Relaxed structures: SrAlSi2

One point defect at a time was put into SrAlSi2: Al vacancy; Sr vacancy; H interstitial. The perfect cell has 32 atoms. Its lattice was held, and the atoms relaxed.

SrAlSi2 (P-3m1), relaxed in PBEsol:
{"group": "P-3m1", "cell": {"a": 4.098, "c": 12.247}, "sites": [["Al", "2d", "1/3", "2/3", 0.5749], ["Si", "2d", "1/3", "2/3", 0.3632], ["Si", "2d", "1/3", "2/3", 0.9715], ["Sr", "2c", 0, 0, 0.1978]]}

SrAlSi2 (P-3m1), relaxed in r2SCAN+SOC:
{"group": "P-3m1", "cell": {"a": 4.117, "c": 12.476}, "sites": [["Al", "2d", "1/3", "2/3", 0.5737], ["Si", "2d", "1/3", "2/3", 0.3663], ["Si", "2d", "1/3", "2/3", 0.971], ["Sr", "2c", 0, 0, 0.1996]]}

A neutral Al vacancy in SrAlSi2 (P-3m1), 32-atom cell, relaxed in r2SCAN:
{"group": "P3m1", "cell": {"a": 8.233, "c": 12.474}, "sites": [["Al", "1c", "2/3", "1/3", 0.5744], ["Al", "3d", 0.0009, 0.5004, 0.428], ["Al", "3d", 0.1638, 0.3277, 0.5702], ["Si", "1a", 0, 0, 0.0298], ["Si", "1a", 0, 0, 0.6349], ["Si", "1c", "2/3", "1/3", 0.3666], ["Si", "1c", "2/3", "1/3", 0.9723], ["Si", "3d", 0.0014, 0.5007, 0.6332], ["Si", "3d", 0.1629, 0.3258, 0.3689], ["Si", "3d", 0.1665, 0.3331, 0.9715], ["Si", "3d", 0.5, 0, 0.0283], ["Sr", "1b", "1/3", "2/3", 0.2014], ["Sr", "1b", "1/3", "2/3", 0.7976], ["Sr", "3d", 0.3324, 0.1662, 0.7985], ["Sr", "3d", 0.3329, 0.1664, 0.2007]]}

A neutral Al vacancy in SrAlSi2 (P-3m1), 32-atom cell, relaxed in PBEsol:
{"group": "P3m1", "cell": {"a": 8.197, "c": 12.247}, "sites": [["Al", "1c", "2/3", "1/3", 0.5742], ["Al", "3d", 0.0028, 0.5014, 0.425], ["Al", "3d", 0.1644, 0.3287, 0.5725], ["Si", "1a", 0, 0, 0.0286], ["Si", "1a", 0, 0, 0.6374], ["Si", "1c", "2/3", "1/3", 0.363], ["Si", "1c", "2/3", "1/3", 0.9743], ["Si", "3d", 0.0008, 0.5004, 0.6357], ["Si", "3d", 0.001, 0.5005, 0.0271], ["Si", "3d", 0.1571, 0.3141, 0.3681], ["Si", "3d", 0.1665, 0.333, 0.9721], ["Sr", "1b", "1/3", "2/3", 0.2032], ["Sr", "1b", "1/3", "2/3", 0.7991], ["Sr", "3d", 0.3333, 0.1666, 0.8004], ["Sr", "3d", 0.3339, 0.1669, 0.1976]]}

A neutral Al vacancy in SrAlSi2 (P-3m1), 32-atom cell, relaxed in r2SCAN+SOC:
{"group": "P3m1", "cell": {"a": 8.233, "c": 12.476}, "sites": [["Al", "1c", "2/3", "1/3", 0.5746], ["Al", "3d", 0.0007, 0.5004, 0.428], ["Al", "3d", 0.164, 0.328, 0.5702], ["Si", "1a", 0, 0, 0.0297], ["Si", "1a", 0, 0, 0.6343], ["Si", "1c", "2/3", "1/3", 0.3666], ["Si", "1c", "2/3", "1/3", 0.9721], ["Si", "3d", 0.0013, 0.5007, 0.6333], ["Si", "3d", 0.1629, 0.3259, 0.3689], ["Si", "3d", 0.1665, 0.3331, 0.9716], ["Si", "3d", 0.5, 0.0001, 0.0283], ["Sr", "1b", "1/3", "2/3", 0.2014], ["Sr", "1b", "1/3", "2/3", 0.7976], ["Sr", "3d", 0.3321, 0.1661, 0.7984], ["Sr", "3d", 0.3329, 0.1665, 0.2007]]}

A neutral Sr vacancy in SrAlSi2 (P-3m1), 32-atom cell, relaxed in r2SCAN:
{"group": "P3m1", "cell": {"a": 8.233, "c": 12.474}, "sites": [["Al", "1a", 0, 0, 0.4295], ["Al", "1c", "2/3", "1/3", 0.5721], ["Al", "3d", 0.0029, 0.5014, 0.4247], ["Al", "3d", 0.1655, 0.331, 0.5719], ["Si", "1a", 0, 0, 0.0284], ["Si", "1a", 0, 0, 0.6391], ["Si", "1c", "2/3", "1/3", 0.3662], ["Si", "1c", "2/3", "1/3", 0.9766], ["Si", "3d", 0.0017, 0.5009, 0.0281], ["Si", "3d", 0.1669, 0.3338, 0.9716], ["Si", "3d", 0.1671, 0.3342, 0.3666], ["Si", "3d", 0.5002, 0.0004, 0.6335], ["Sr", "1b", "1/3", "2/3", 0.7974], ["Sr", "3d", 0.3324, 0.1662, 0.2018], ["Sr", "3d", 0.3337, 0.1669, 0.7996]]}

A neutral Sr vacancy in SrAlSi2 (P-3m1), 32-atom cell, relaxed in PBEsol:
{"group": "P3m1", "cell": {"a": 8.197, "c": 12.247}, "sites": [["Al", "1b", "1/3", "2/3", 0.5733], ["Al", "1c", "2/3", "1/3", 0.4271], ["Al", "3d", 0.1655, 0.331, 0.4238], ["Al", "3d", 0.3356, 0.1678, 0.5727], ["Si", "1b", "1/3", "2/3", 0.363], ["Si", "1b", "1/3", "2/3", 0.9799], ["Si", "1c", "2/3", "1/3", 0.0265], ["Si", "1c", "2/3", "1/3", 0.6415], ["Si", "3d", 0.1655, 0.3309, 0.0272], ["Si", "3d", 0.1668, 0.3336, 0.6365], ["Si", "3d", 0.3313, 0.1656, 0.3626], ["Si", "3d", 0.333, 0.1665, 0.9732], ["Sr", "1a", 0, 0, 0.7995], ["Sr", "3d", 0.0004, 0.5002, 0.8018], ["Sr", "3d", 0.5005, 0.001, 0.1994]]}

A neutral Sr vacancy in SrAlSi2 (P-3m1), 32-atom cell, relaxed in r2SCAN+SOC:
{"group": "P3m1", "cell": {"a": 8.233, "c": 12.476}, "sites": [["Al", "1b", "1/3", "2/3", 0.5722], ["Al", "1c", "2/3", "1/3", 0.4293], ["Al", "3d", 0.1652, 0.3305, 0.4248], ["Al", "3d", 0.3356, 0.1678, 0.5718], ["Si", "1b", "1/3", "2/3", 0.3663], ["Si", "1b", "1/3", "2/3", 0.9758], ["Si", "1c", "2/3", "1/3", 0.0285], ["Si", "1c", "2/3", "1/3", 0.6389], ["Si", "3d", 0.1659, 0.3318, 0.0283], ["Si", "3d", 0.1668, 0.3337, 0.6335], ["Si", "3d", 0.3323, 0.1662, 0.3666], ["Si", "3d", 0.3328, 0.1664, 0.9715], ["Sr", "1a", 0, 0, 0.7975], ["Sr", "3d", 0.0003, 0.5001, 0.7996], ["Sr", "3d", 0.5004, 0.0009, 0.2018]]}

A neutral H interstitial in SrAlSi2 (P-3m1), 32-atom cell, relaxed in r2SCAN:
{"group": "P3m1", "cell": {"a": 8.233, "c": 12.474}, "sites": [["Al", "1a", 0, 0, 0.5714], ["Al", "1b", "1/3", "2/3", 0.424], ["Al", "3d", 0.333, 0.1665, 0.4246], ["Al", "3d", 0.5003, 0.0006, 0.5719], ["H", "1a", 0, 0, 0.8564], ["Si", "1a", 0, 0, 0.3644], ["Si", "1a", 0, 0, 0.9851], ["Si", "1b", "1/3", "2/3", 0.0291], ["Si", "1b", "1/3", "2/3", 0.6313], ["Si", "3d", 0.0015, 0.5007, 0.9681], ["Si", "3d", 0.333, 0.1665, 0.6322], ["Si", "3d", 0.3345, 0.1673, 0.0241], ["Si", "3d", 0.5003, 0.0006, 0.3644], ["Sr", "1c", "2/3", "1/3", 0.1967], ["Sr", "1c", "2/3", "1/3", 0.7983], ["Sr", "3d", 0.1674, 0.3348, 0.1985], ["Sr", "3d", 0.1675, 0.3349, 0.7981]]}

A neutral H interstitial in SrAlSi2 (P-3m1), 32-atom cell, relaxed in PBEsol:
{"group": "P3m1", "cell": {"a": 8.197, "c": 12.247}, "sites": [["Al", "1a", 0, 0, 0.5727], ["Al", "1b", "1/3", "2/3", 0.4231], ["Al", "3d", 0.333, 0.1665, 0.4233], ["Al", "3d", 0.5002, 0.0003, 0.5732], ["H", "1a", 0, 0, 0.8546], ["Si", "1a", 0, 0, 0.361], ["Si", "1a", 0, 0, 0.9875], ["Si", "1b", "1/3", "2/3", 0.0277], ["Si", "1b", "1/3", "2/3", 0.6348], ["Si", "3d", 0.0013, 0.5006, 0.9697], ["Si", "3d", 0.3329, 0.1664, 0.6354], ["Si", "3d", 0.3359, 0.168, 0.0227], ["Si", "3d", 0.5002, 0.0003, 0.3612], ["Sr", "1c", "2/3", "1/3", 0.1944], ["Sr", "1c", "2/3", "1/3", 0.8004], ["Sr", "3d", 0.1669, 0.3339, 0.8009], ["Sr", "3d", 0.1671, 0.3342, 0.1957]]}

A neutral H interstitial in SrAlSi2 (P-3m1), 32-atom cell, relaxed in r2SCAN+SOC:
{"group": "P3m1", "cell": {"a": 8.233, "c": 12.476}, "sites": [["Al", "1a", 0, 0, 0.5714], ["Al", "1b", "1/3", "2/3", 0.424], ["Al", "3d", 0.333, 0.1665, 0.4247], ["Al", "3d", 0.5003, 0.0006, 0.5719], ["H", "1a", 0, 0, 0.8564], ["Si", "1a", 0, 0, 0.3645], ["Si", "1a", 0, 0, 0.9851], ["Si", "1b", "1/3", "2/3", 0.0291], ["Si", "1b", "1/3", "2/3", 0.6313], ["Si", "3d", 0.0015, 0.5007, 0.9682], ["Si", "3d", 0.333, 0.1665, 0.6322], ["Si", "3d", 0.3345, 0.1673, 0.024], ["Si", "3d", 0.5003, 0.0006, 0.3644], ["Sr", "1c", "2/3", "1/3", 0.1967], ["Sr", "1c", "2/3", "1/3", 0.7983], ["Sr", "3d", 0.1674, 0.3348, 0.1985], ["Sr", "3d", 0.1675, 0.3349, 0.7981]]}
